Relaxed structures from a DFT study of these cases:
- bis(tert-butylimido)bis(dimethylamido)molybdenum adsorbed on a full inhibitor layer of ethanol (bound by EtOH → C2H5O* + ½ H2; 6.7 per nm²) on bare W(110)
- the reaction [C2H5O]* + Mo(NtBu)2(NMe2)2 → NMe2* + [C2H5O]Mo(NtBu)2(NMe2) (Mo(NtBu)2(NMe2)2 = bis(tert-butylimido)bis(dimethylamido)molybdenum) at a full inhibitor layer of ethanol (bound by EtOH → C2H5O* + ½ H2; 6.7 per nm²) on bare W(110)
- the reaction Mo(NtBu)2(NMe2)2 → Mo(NtBu)2(NMe2)* + NMe2* (Mo(NtBu)2(NMe2)2 = bis(tert-butylimido)bis(dimethylamido)molybdenum) at a full inhibitor layer of ethanol (bound by EtOH → C2H5O* + ½ H2; 6.7 per nm²) on bare W(110)
- the reaction Mo(NtBu)2(NMe2)2 → Mo(NtBu)(NMe2)2* + NtBu* (Mo(NtBu)2(NMe2)2 = bis(tert-butylimido)bis(dimethylamido)molybdenum) at a full inhibitor layer of ethanol (bound by EtOH → C2H5O* + ½ H2; 6.7 per nm²) on bare W(110)
- bis(tert-butylimido)bis(dimethylamido)molybdenum adsorbed on a full inhibitor layer of ethanol (bound by EtOH → C2H5O* + ½ H2; 6.7 per nm²), less one molecule per cell, on bare W(110)
- the reaction Mo(NtBu)2(NMe2)2 → Mo(NtBu)2(NMe2)* + NMe2* (Mo(NtBu)2(NMe2)2 = bis(tert-butylimido)bis(dimethylamido)molybdenum) at a full inhibitor layer of ethanol (bound by EtOH → C2H5O* + ½ H2; 6.7 per nm²), less one molecule per cell, on bare W(110)
- the reaction [C2H5O]* + Mo(NtBu)2(NMe2)2 → NMe2* + [C2H5O]Mo(NtBu)2(NMe2) (Mo(NtBu)2(NMe2)2 = bis(tert-butylimido)bis(dimethylamido)molybdenum) at a full inhibitor layer of ethanol (bound by EtOH → C2H5O* + ½ H2; 6.7 per nm²), less one molecule per cell, on bare W(110)
- the reaction Mo(NtBu)2(NMe2)2 → Mo(NtBu)(NMe2)2* + NtBu* (Mo(NtBu)2(NMe2)2 = bis(tert-butylimido)bis(dimethylamido)molybdenum) at a full inhibitor layer of ethanol (bound by EtOH → C2H5O* + ½ H2; 6.7 per nm²), less one molecule per cell, on bare W(110)

They can include metastable forms and reference structures, such as a clean host or a free molecule. Learned potentials proposed many of the starting structures, and made any amorphous part.

A molecule (C12H29MoN3O), relaxed in r2SCAN+rVV10:
46
C12H29MoN3O
C -2.501 -1.195 -3.8
C -1.968 -1.097 -2.386
O -0.934 -0.138 -2.335
H -1.706 -1.494 -4.485
H -2.891 -0.231 -4.126
H -3.304 -1.933 -3.855
H -2.772 -0.811 -1.693
H -1.584 -2.073 -2.057
Mo 0.089 0.45 -0.831
C -0.615 0.97 2.828
C -1.662 1.042 1.712
C -2.416 2.375 1.79
C -2.648 -0.124 1.835
N -1.009 0.97 0.432
H 0.106 1.783 2.722
H -0.074 0.024 2.777
H -1.091 1.048 3.808
H -3.143 2.446 0.98
H -2.942 2.462 2.743
H -1.718 3.21 1.701
H -3.165 -0.09 2.796
H -2.119 -1.075 1.755
H -3.391 -0.076 1.037
C 2.769 -1.229 1.444
C 1.792 -1.878 0.456
C 2.556 -2.781 -0.52
C 0.743 -2.699 1.212
N 1.143 -0.842 -0.3
H 3.509 -0.635 0.906
H 2.234 -0.571 2.129
H 3.29 -1.994 2.024
H 3.298 -2.2 -1.071
H 3.068 -3.581 0.019
H 1.867 -3.227 -1.239
H 0.193 -2.064 1.908
H 1.219 -3.504 1.775
H 0.03 -3.137 0.511
C 0.819 3.356 -1.096
N 1.212 1.978 -1.317
C 2.609 1.863 -1.688
H -0.23 3.416 -0.816
H 0.968 3.946 -2.01
H 1.422 3.818 -0.301
H 2.881 0.821 -1.841
H 3.261 2.287 -0.911
H 2.803 2.411 -2.619

A slab (C30H75MoN4O9W84), relaxed in r2SCAN+rVV10 with the first 42 atoms held:
203
Lattice="12.9382 0 0 -5.9863 11.47 0 0 0 32.5" pbc="T T F"
W 3.862 0.273 6
W 11.586 0.819 6
W 6.373 1.365 6
W 1.159 1.912 6
W 8.883 2.458 6
W 3.669 3.004 6
W -1.545 3.55 6
W 6.179 4.096 6
W 0.965 4.643 6
W 8.69 5.189 6
W 3.476 5.735 6
W -1.738 6.281 6
W 5.986 6.827 6
W 0.772 7.374 6
W 8.497 7.92 6
W 3.283 8.466 6
W -1.931 9.012 6
W 5.793 9.558 6
W 0.579 10.104 6
W -4.635 10.651 6
W 3.09 11.197 6
W 0 0 8.235
W 7.724 0.546 8.235
W 2.51 1.092 8.235
W 10.235 1.639 8.235
W 5.021 2.185 8.235
W -0.193 2.731 8.235
W 7.531 3.277 8.235
W 2.317 3.823 8.235
W 10.042 4.37 8.235
W 4.828 4.916 8.235
W -0.386 5.462 8.235
W 7.338 6.008 8.235
W 2.124 6.554 8.235
W -3.09 7.101 8.235
W 4.635 7.647 8.235
W -0.579 8.193 8.235
W 7.145 8.739 8.235
W 1.931 9.285 8.235
W -3.283 9.832 8.235
W 4.441 10.378 8.235
W -0.772 10.924 8.235
W 3.865 0.277 10.489
W 11.574 0.8 10.482
W 6.371 1.386 10.473
W 1.16 1.917 10.464
W 8.884 2.468 10.459
W 3.669 3.017 10.496
W -1.549 3.543 10.475
W 6.182 4.096 10.478
W 0.962 4.65 10.466
W 8.701 5.192 10.484
W 3.488 5.766 10.471
W -1.728 6.296 10.471
W 5.999 6.835 10.463
W 0.768 7.38 10.478
W 8.507 7.904 10.471
W 3.289 8.484 10.469
W -1.93 9.008 10.478
W 5.77 9.522 10.521
W 0.569 10.095 10.465
W -4.644 10.637 10.457
W 3.094 11.192 10.483
W 7.713 0.588 12.519
W 0.076 0.041 12.612
W 2.424 1.01 12.598
W -0.252 2.662 12.615
W 10.078 4.378 12.567
W 4.813 4.948 12.561
W 2.157 6.522 12.565
W 7.117 8.655 12.595
W -3.221 9.839 12.649
W 10.261 1.678 12.714
W 7.473 3.279 12.697
W 2.369 3.876 12.682
W -0.32 5.473 12.678
W 7.376 6.032 12.676
W -3.076 7.1 12.692
W -0.526 8.146 12.673
W 1.932 9.349 12.675
W -0.826 10.941 12.653
W 5.08 2.193 12.767
W 4.321 10.393 12.752
W 4.594 7.634 12.894
O 3.111 2.372 14.034
O 6.353 10.084 14.007
O 0.244 3.962 14.191
O 10.313 0.346 14.348
O 7.322 4.681 14.342
O -3.398 8.546 14.332
O 0.704 8.819 14.333
O 5.18 0.744 14.358
O 4.602 7.651 14.818
H 7.072 0.263 14.999
H 1.458 7.04 15.082
H -1.599 9.028 15.224
H 9.149 4.565 15.316
C 6.177 0.789 15.371
H -1.429 3.837 15.376
H 5.22 5.785 15.423
C 1.029 7.995 15.448
C 6.619 9.903 15.423
H 6.462 1.832 15.544
C 2.937 2.228 15.459
C -0.341 3.728 15.486
C 8.134 4.963 15.482
C -2.642 8.836 15.509
H 7.382 9.121 15.506
H 2.729 11.154 15.453
H 1.086 0.027 15.647
C 9.667 0.2 15.605
H 8.921 2.195 15.59
H 8.232 6.05 15.563
H 3.259 1.216 15.708
H 1.866 2.311 15.655
H -0.143 2.685 15.756
C 4.672 6.659 15.807
H 12.345 0.504 15.935
H 3.424 4.27 15.853
H 2.927 8.887 15.869
H 5.696 9.522 15.855
H -3.035 9.771 15.933
H 4.793 3.173 16.025
H 3.645 6.326 16.019
H 0.09 7.742 15.956
H -2.386 6.775 16.062
C 7.087 11.175 16.077
C 3.72 3.28 16.2
H 4.296 11.011 16.229
C 9.467 1.537 16.269
H -0.11 5.698 16.294
C 1.989 8.683 16.386
H 10.422 2.009 16.508
C 0.208 4.68 16.515
H 1.3 4.652 16.533
C -2.726 7.71 16.516
H -0.576 10.568 16.463
C 5.69 0.137 16.646
H 7.446 3.309 16.698
C 7.522 4.395 16.745
H 1.567 9.616 16.763
H 6.524 4.8 16.909
H 6.37 7.423 16.909
H -3.747 7.572 16.88
H 4.829 0.667 17.055
C 5.32 7.176 17.078
H -5.716 10.999 17.148
H 8.898 1.42 17.195
H 2.198 8.034 17.241
H 3.518 3.212 17.273
H 6.483 0.158 17.399
H -2.086 7.934 17.375
H 4.803 8.067 17.442
H -0.149 4.408 17.512
H 8.145 4.654 17.605
H 5.272 6.415 17.86
H 2.532 1.25 18.004
H 2.736 5.882 18.066
H -0.757 1.751 18.367
H 10.676 3.839 18.439
H 0.463 6.686 18.461
H -2.997 11.144 18.676
C 2.443 0.6 18.875
H 10.773 0.828 18.928
H 1.389 0.362 19.011
H 4.669 2.226 19.104
H 9.327 2.926 19.131
C 2.833 5.726 19.151
C 11.646 1.4 19.252
H 3.543 4.917 19.319
C 10.237 3.48 19.373
C 0.581 6.469 19.532
H 3.253 6.651 19.574
N 1.552 5.414 19.743
H 5.037 0.645 19.811
H 12.309 0.741 19.815
H -0.392 6.181 19.931
C 4.488 1.577 19.964
H 9.969 4.346 19.981
H 0.896 7.4 20.024
C 2.989 1.295 20.125
C 11.229 2.585 20.127
N 2.314 2.548 20.333
N -0.555 3.371 20.476
Mo 1.132 3.78 20.754
H 4.875 2.073 20.856
H 9.728 1.444 21.201
H -2.717 10.917 21.232
C 2.758 0.405 21.353
C 10.591 2.075 21.425
H 1.69 0.22 21.484
H 11.314 1.489 21.994
H 10.259 2.911 22.043
H 3.135 0.894 22.253
H 3.374 3.91 22.638
N 1.282 4.078 22.692
H -0.762 4.239 23.103
C 2.571 4.093 23.352
C 0.192 4.269 23.624
H 2.757 5.063 23.834
H 2.623 3.321 24.135
H 0.277 5.236 24.14
H 0.196 3.486 24.397

A slab (C30H75MoN4O9W84), relaxed in r2SCAN+rVV10 with the first 42 atoms held:
203
Lattice="12.9382 0 0 -5.9863 11.47 0 0 0 32.5" pbc="T T F"
W 3.862 0.273 6
W 11.586 0.819 6
W 6.373 1.365 6
W 1.159 1.912 6
W 8.883 2.458 6
W 3.669 3.004 6
W -1.545 3.55 6
W 6.179 4.096 6
W 0.965 4.643 6
W 8.69 5.189 6
W 3.476 5.735 6
W -1.738 6.281 6
W 5.986 6.827 6
W 0.772 7.374 6
W 8.497 7.92 6
W 3.283 8.466 6
W -1.931 9.012 6
W 5.793 9.558 6
W 0.579 10.104 6
W -4.635 10.651 6
W 3.09 11.197 6
W 0 0 8.235
W 7.724 0.546 8.235
W 2.51 1.092 8.235
W 10.235 1.639 8.235
W 5.021 2.185 8.235
W -0.193 2.731 8.235
W 7.531 3.277 8.235
W 2.317 3.823 8.235
W 10.042 4.37 8.235
W 4.828 4.916 8.235
W -0.386 5.462 8.235
W 7.338 6.008 8.235
W 2.124 6.554 8.235
W -3.09 7.101 8.235
W 4.635 7.647 8.235
W -0.579 8.193 8.235
W 7.145 8.739 8.235
W 1.931 9.285 8.235
W -3.283 9.832 8.235
W 4.441 10.378 8.235
W -0.772 10.924 8.235
W 8.889 2.471 10.447
W 3.861 0.265 10.484
W 11.583 0.809 10.48
W 6.378 1.387 10.461
W 1.163 1.92 10.487
W 3.674 3.012 10.522
W -1.542 3.544 10.473
W 6.192 4.113 10.462
W 0.963 4.639 10.487
W 8.694 5.197 10.474
W 3.488 5.74 10.481
W -1.73 6.296 10.463
W 5.988 6.83 10.48
W 0.762 7.377 10.465
W 8.5 7.91 10.48
W 3.289 8.464 10.459
W -1.928 9.003 10.484
W 5.77 9.53 10.521
W 0.575 10.097 10.455
W -4.642 10.639 10.465
W 3.094 11.197 10.466
W 7.727 0.607 12.516
W 10.058 4.381 12.533
W 2.142 6.537 12.529
W 0.067 0.037 12.641
W 2.412 0.983 12.648
W -0.264 2.685 12.625
W 7.101 8.689 12.625
W 1.898 9.385 12.647
W 10.253 1.672 12.7
W 5.161 2.198 12.654
W 7.499 3.31 12.697
W 4.756 4.959 12.663
W -0.344 5.466 12.668
W 7.334 6.056 12.674
W -3.085 7.099 12.688
W -0.525 8.151 12.658
W -3.198 9.824 12.654
W 4.285 10.399 12.688
W -0.822 10.955 12.659
W 2.425 3.753 12.858
W 4.607 7.699 12.87
O 6.753 10.082 14.19
O 10.351 0.289 14.315
O 5.037 0.836 14.302
O 2.549 2.22 14.291
O 0.003 4.061 14.266
O -3.239 8.466 14.341
O 0.659 9.005 14.307
O 7.448 4.659 14.366
N 3.579 4.712 14.476
H 2.503 6.594 14.5
O 4.532 7.94 14.788
H -1.802 3.534 15.084
C 2.734 5.699 15.124
H 9.08 5.676 15.127
H 0.655 11.32 15.099
H 8.505 0.096 15.202
H 4.515 2.97 15.18
H -1.425 8.073 15.239
H -4.494 10.622 15.219
H 0.909 1.621 15.346
H 9.098 3.925 15.338
C 5.831 0.501 15.446
C -0.834 3.922 15.434
C 8.45 4.809 15.379
H 2.23 8.285 15.425
C -2.345 8.629 15.449
C 7.498 10.108 15.418
C 9.565 0.117 15.49
C 4.268 3.962 15.536
H 1.805 5.258 15.497
H -1.344 5.999 15.471
C 1.144 8.372 15.511
H -2.067 9.687 15.518
C 1.9 2.045 15.552
H 6.963 2.329 15.55
H 0.714 7.368 15.562
H 7.742 9.078 15.672
H 5.199 4.466 15.808
H 5.45 6.409 15.797
H 6.319 7.924 15.787
H 3 0.242 15.928
C 5.318 7.492 15.874
H 3.816 10.6 15.902
H 1.76 3.03 16.011
H 3.238 6.187 15.96
H 9.419 2.165 16.134
H -0.391 3.165 16.088
H -0.788 11.362 16.1
C 6.407 1.663 16.217
C -1.012 5.225 16.168
H 12.543 0.357 16.28
H 3.648 3.878 16.439
C 2.701 1.144 16.463
C 9.818 1.217 16.497
C 6.734 10.78 16.523
H -3.389 7.15 16.619
H 10.882 1.343 16.687
H 5.651 2.243 16.742
H -0.087 5.548 16.663
C -2.952 8.14 16.75
H 5.775 10.296 16.69
H 3.598 1.641 16.826
C 7.858 4.961 16.762
H 7.259 5.869 16.845
C 0.828 9.129 16.78
H 1.357 10.083 16.832
H -1.774 5.105 16.941
H -0.239 9.315 16.906
H 7.096 1.269 16.967
H 7.232 4.106 17.02
H -3.726 8.812 17.122
C 4.697 7.862 17.212
H 4.384 8.908 17.221
H 2.097 0.864 17.326
H 9.328 0.978 17.445
H 8.665 5.02 17.498
H 3.823 7.253 17.458
H -2.173 8.066 17.514
H 7.309 10.73 17.452
H 1.161 8.505 17.614
H 5.429 7.721 18.012
H 5.223 4.525 18.3
H -0.613 1.415 18.578
H 10.72 3.316 18.656
H 4.634 2.077 18.829
H 1.05 1.692 19.143
N -0.168 3.398 19.135
Mo 1.317 4.696 19.066
C 0.007 1.968 19.296
H -1.658 4.866 19.325
C -1.544 3.784 19.389
N 2.89 4.006 19.426
C 5.199 4.718 19.374
H -0.119 8.718 19.428
H 4.923 5.763 19.523
H 2.432 8.52 19.513
H 6.199 4.553 19.785
N 0.961 6.27 19.768
C 4.576 2.337 19.887
C 4.171 3.807 20.053
H -0.293 1.645 20.304
H 5.551 2.15 20.344
H 3.839 1.686 20.359
H 11.072 3.458 20.388
C -0.163 8.309 20.438
H -1.103 7.765 20.548
C 2.344 8.125 20.527
C 1.021 7.37 20.697
H 3.184 7.449 20.701
H -0.158 9.141 21.148
H 2.41 8.958 21.232
C 4.071 4.152 21.541
H 3.804 5.203 21.663
H 3.301 3.545 22.02
H 5.026 3.972 22.042
C 0.919 6.808 22.12
H -0.015 6.256 22.238
H 1.745 6.124 22.318
H 0.945 7.618 22.854

A slab (C30H75MoN4O9W84), relaxed in r2SCAN+rVV10 with the first 42 atoms held:
203
Lattice="12.9382 0 0 -5.9863 11.47 0 0 0 32.5" pbc="T T F"
W 3.862 0.273 6
W 11.586 0.819 6
W 6.373 1.365 6
W 1.159 1.912 6
W 8.883 2.458 6
W 3.669 3.004 6
W -1.545 3.55 6
W 6.179 4.096 6
W 0.965 4.643 6
W 8.69 5.189 6
W 3.476 5.735 6
W -1.738 6.281 6
W 5.986 6.827 6
W 0.772 7.374 6
W 8.497 7.92 6
W 3.283 8.466 6
W -1.931 9.012 6
W 5.793 9.558 6
W 0.579 10.104 6
W -4.635 10.651 6
W 3.09 11.197 6
W 0 0 8.235
W 7.724 0.546 8.235
W 2.51 1.092 8.235
W 10.235 1.639 8.235
W 5.021 2.185 8.235
W -0.193 2.731 8.235
W 7.531 3.277 8.235
W 2.317 3.823 8.235
W 10.042 4.37 8.235
W 4.828 4.916 8.235
W -0.386 5.462 8.235
W 7.338 6.008 8.235
W 2.124 6.554 8.235
W -3.09 7.101 8.235
W 4.635 7.647 8.235
W -0.579 8.193 8.235
W 7.145 8.739 8.235
W 1.931 9.285 8.235
W -3.283 9.832 8.235
W 4.441 10.378 8.235
W -0.772 10.924 8.235
W 3.291 8.46 10.446
W 3.856 0.266 10.463
W 11.586 0.811 10.481
W 6.388 1.397 10.462
W 1.163 1.917 10.489
W 8.889 2.464 10.46
W 3.662 3.016 10.496
W -1.541 3.541 10.476
W 6.198 4.119 10.459
W 0.966 4.637 10.496
W 8.694 5.196 10.475
W 3.488 5.739 10.488
W -1.73 6.293 10.464
W 5.988 6.833 10.479
W 0.771 7.377 10.467
W 8.502 7.911 10.49
W -1.932 8.991 10.472
W 5.778 9.534 10.512
W 0.583 10.11 10.456
W -4.638 10.643 10.482
W 3.093 11.208 10.469
W 10.063 4.381 12.547
W 2.165 6.563 12.545
W 7.669 0.665 12.606
W 5.111 2.239 12.562
W -0.24 2.671 12.621
W 7.095 8.701 12.638
W 1.909 9.369 12.633
W 4.286 10.398 12.633
W -0.827 10.905 12.572
W 0.075 0.037 12.66
W 2.457 0.985 12.673
W 10.216 1.67 12.702
W 7.526 3.375 12.709
W 4.752 4.969 12.669
W -0.331 5.463 12.654
W 7.34 6.07 12.681
W -3.068 7.099 12.695
W -0.498 8.152 12.655
W -3.162 9.828 12.67
W 2.447 3.687 12.911
W 4.627 7.723 12.866
O 5.939 0.749 14.017
O 0.068 4.065 14.241
O 6.878 10.075 14.233
O 10.417 0.234 14.281
O -3.187 8.468 14.341
O 0.681 9.086 14.317
O 2.665 2.153 14.389
O 7.437 4.631 14.392
H 1.805 6.002 14.443
N 3.553 4.71 14.495
O 4.592 7.97 14.789
H -1.764 3.654 15.068
H 9.289 5.24 15.084
C 2.694 5.722 15.092
H 4.683 3.104 15.232
H -1.331 8.218 15.207
H -4.368 10.663 15.234
H 2.651 11.333 15.239
H 0.909 1.649 15.319
C 5.608 0.628 15.419
C -0.767 3.96 15.418
C 8.423 4.642 15.427
H 3.219 6.612 15.408
H 2.286 8.337 15.364
C 7.651 10.1 15.439
H 4.559 0.904 15.492
H -1.124 6.067 15.503
C 1.207 8.446 15.499
C -2.308 8.645 15.458
C 3.719 11.434 15.484
C 1.878 2.092 15.586
H 8.769 3.613 15.562
C 4.277 4.046 15.586
H 5.684 6.454 15.636
H 0.764 7.449 15.577
H -2.155 9.72 15.609
H 7.943 9.075 15.656
H -0.273 11.046 15.679
C 5.421 7.497 15.833
H 6.36 8.056 15.813
H 4.052 10.456 15.849
H 6.52 2.523 15.902
H 1.697 3.119 15.922
H 5.109 4.668 15.924
H 2.15 5.296 15.952
H 9.532 2 16.148
H -0.38 3.158 16.051
C -0.835 5.256 16.179
H 7.499 1.12 16.324
C 6.483 1.5 16.281
H 2.775 0.3 16.429
H 12.655 0.279 16.398
C 9.935 1.052 16.508
H 3.625 3.871 16.451
H -3.133 6.96 16.499
H 7.613 6.235 16.649
C 6.892 10.701 16.59
H 10.996 1.194 16.704
C 2.537 1.327 16.71
C 7.885 5.183 16.733
H 0.115 5.501 16.667
C -2.842 7.986 16.712
C 0.95 9.213 16.775
H 1.43 10.193 16.764
H 5.958 10.171 16.769
H -1.594 5.174 16.96
H -0.114 9.342 16.984
H 3.44 1.825 17.061
H 7.012 4.618 17.063
H -3.702 8.512 17.128
C 4.76 7.646 17.194
H 6.084 1.521 17.299
H 3.92 6.961 17.333
H 4.393 8.665 17.339
H 9.443 0.801 17.452
H 8.654 5.091 17.505
H -2.06 7.961 17.477
H -5.439 10.643 17.497
H 1.846 1.301 17.554
H 1.382 8.636 17.596
H 5.488 7.436 17.983
H 5.235 3.509 18.243
H 10.729 3.223 18.595
H 12.152 1.155 18.812
Mo 1.374 4.343 19.135
H 4.327 1.342 19.236
N -0.192 3.141 19.211
C 5.281 3.93 19.248
H -1.545 4.749 19.218
H 5.138 5.01 19.168
C -1.54 3.667 19.347
H 2.588 8.193 19.397
H 0.032 8.377 19.384
H 0.857 1.341 19.467
C -0.162 1.723 19.516
N 2.907 3.578 19.515
H 6.272 3.732 19.666
N 1.113 5.957 19.782
C 4.184 3.319 20.126
C 4.376 1.799 20.227
H 10.982 3.435 20.338
C 2.537 7.827 20.424
C 0.028 8.024 20.416
H -0.552 1.532 20.526
H 3.38 7.151 20.582
H -0.909 7.493 20.594
H 5.343 1.558 20.675
C 1.218 7.088 20.669
H 3.588 1.363 20.842
H 2.636 8.68 21.101
H 0.069 8.891 21.08
C 4.232 3.942 21.524
H 4.112 5.024 21.453
H 5.186 3.725 22.011
H 3.423 3.547 22.141
C 1.167 6.578 22.114
H 1.999 5.899 22.303
H 0.237 6.035 22.288
H 1.223 7.413 22.816

A slab (C18H45O9W84), relaxed in r2SCAN+rVV10 with the first 42 atoms held:
156
Lattice="12.9382 0 0 -5.9863 11.47 0 0 0 25" pbc="T T F"
W 3.862 0.273 6
W 11.586 0.819 6
W 6.373 1.365 6
W 1.159 1.912 6
W 8.883 2.458 6
W 3.669 3.004 6
W -1.545 3.55 6
W 6.179 4.096 6
W 0.965 4.643 6
W 8.69 5.189 6
W 3.476 5.735 6
W -1.738 6.281 6
W 5.986 6.827 6
W 0.772 7.374 6
W 8.497 7.92 6
W 3.283 8.466 6
W -1.931 9.012 6
W 5.793 9.558 6
W 0.579 10.104 6
W -4.635 10.651 6
W 3.09 11.197 6
W 0 0 8.235
W 7.724 0.546 8.235
W 2.51 1.092 8.235
W 10.235 1.639 8.235
W 5.021 2.185 8.235
W -0.193 2.731 8.235
W 7.531 3.277 8.235
W 2.317 3.823 8.235
W 10.042 4.37 8.235
W 4.828 4.916 8.235
W -0.386 5.462 8.235
W 7.338 6.008 8.235
W 2.124 6.554 8.235
W -3.09 7.101 8.235
W 4.635 7.647 8.235
W -0.579 8.193 8.235
W 7.145 8.739 8.235
W 1.931 9.285 8.235
W -3.283 9.832 8.235
W 4.441 10.378 8.235
W -0.772 10.924 8.235
W 3.857 0.279 10.479
W 11.582 0.812 10.496
W 6.38 1.396 10.474
W 1.157 1.897 10.469
W 8.883 2.46 10.466
W 3.671 3.016 10.475
W -1.54 3.536 10.481
W 6.191 4.115 10.473
W 0.959 4.634 10.471
W 8.704 5.195 10.48
W 3.492 5.766 10.461
W -1.725 6.288 10.471
W 5.998 6.849 10.455
W 0.769 7.368 10.482
W 8.506 7.91 10.487
W 3.285 8.472 10.452
W -1.937 8.992 10.473
W 5.772 9.534 10.519
W 0.576 10.102 10.461
W -4.644 10.64 10.478
W 3.09 11.204 10.482
W 10.079 4.381 12.548
W 7.623 0.671 12.6
W 2.446 0.99 12.647
W 2.414 3.818 12.609
W 4.855 4.998 12.555
W 2.164 6.469 12.564
W 7.087 8.681 12.623
W 1.918 9.339 12.631
W -0.84 10.889 12.564
W 0.088 0.045 12.667
W 10.209 1.659 12.706
W 5.061 2.299 12.714
W -0.224 2.674 12.664
W 7.499 3.368 12.708
W -0.305 5.434 12.714
W 7.382 6.067 12.688
W -3.063 7.103 12.698
W -0.504 8.126 12.671
W -3.175 9.837 12.676
W 4.275 10.393 12.676
W 4.603 7.685 12.889
O 5.894 0.719 14.051
O 3.259 2.336 14.064
O 6.748 10.058 14.186
O 10.293 0.245 14.332
O -0.071 4.003 14.33
O -3.231 8.503 14.334
O 0.753 8.871 14.325
O 7.449 4.659 14.381
O 4.495 7.722 14.816
H 8.394 0.05 15.118
H 9.283 5.224 15.146
H -1.915 3.701 15.202
H -1.375 8.369 15.227
H 2.297 3.666 15.321
H 2.267 7.819 15.255
C 2.919 2.765 15.415
C 8.397 4.638 15.445
H 5.634 6.093 15.355
H 0.651 7.108 15.396
C 1.209 8.049 15.415
H -4.551 10.375 15.384
C 9.444 0.002 15.451
C 5.738 0.613 15.478
C -0.858 3.788 15.498
C -2.393 8.686 15.478
C 7.381 9.949 15.467
H 1.278 1.414 15.599
H 8.721 3.603 15.579
H 4.667 0.499 15.666
H 7.479 8.883 15.685
H -2.346 9.76 15.702
H 5.856 2.746 15.75
C 5.062 6.907 15.817
H 3.631 10.44 15.78
H 0.254 11.165 15.789
H -0.569 2.821 15.926
H 3.851 3.055 15.902
H 7.375 1.907 15.997
H -0.976 5.855 16.05
H 3.264 5.773 16.139
H 12.414 0.226 16.226
C 2.165 1.702 16.168
C 6.301 1.835 16.159
H 9.597 2.009 16.196
H 2.766 0.807 16.335
H -3.007 6.851 16.406
H 5.765 7.519 16.4
C -0.66 4.908 16.493
C 6.585 10.66 16.525
C 9.689 0.989 16.571
H 7.567 6.228 16.65
C 7.812 5.17 16.734
C 3.989 6.342 16.728
C -2.905 7.904 16.666
C 1.024 8.758 16.741
H 5.612 10.188 16.667
H 0.39 4.994 16.784
H 1.657 9.646 16.804
H -0.014 9.061 16.888
H 10.68 0.877 17.005
H 6.908 4.621 17.004
H -3.873 8.271 17.008
H 1.854 2.099 17.138
H 6.108 1.79 17.234
H 3.463 7.137 17.258
H 8.95 0.843 17.364
H -1.258 4.728 17.39
H 8.541 5.051 17.541
H 4.441 5.675 17.468
H -2.196 7.982 17.495
H 7.126 10.645 17.475
H 1.299 8.086 17.558
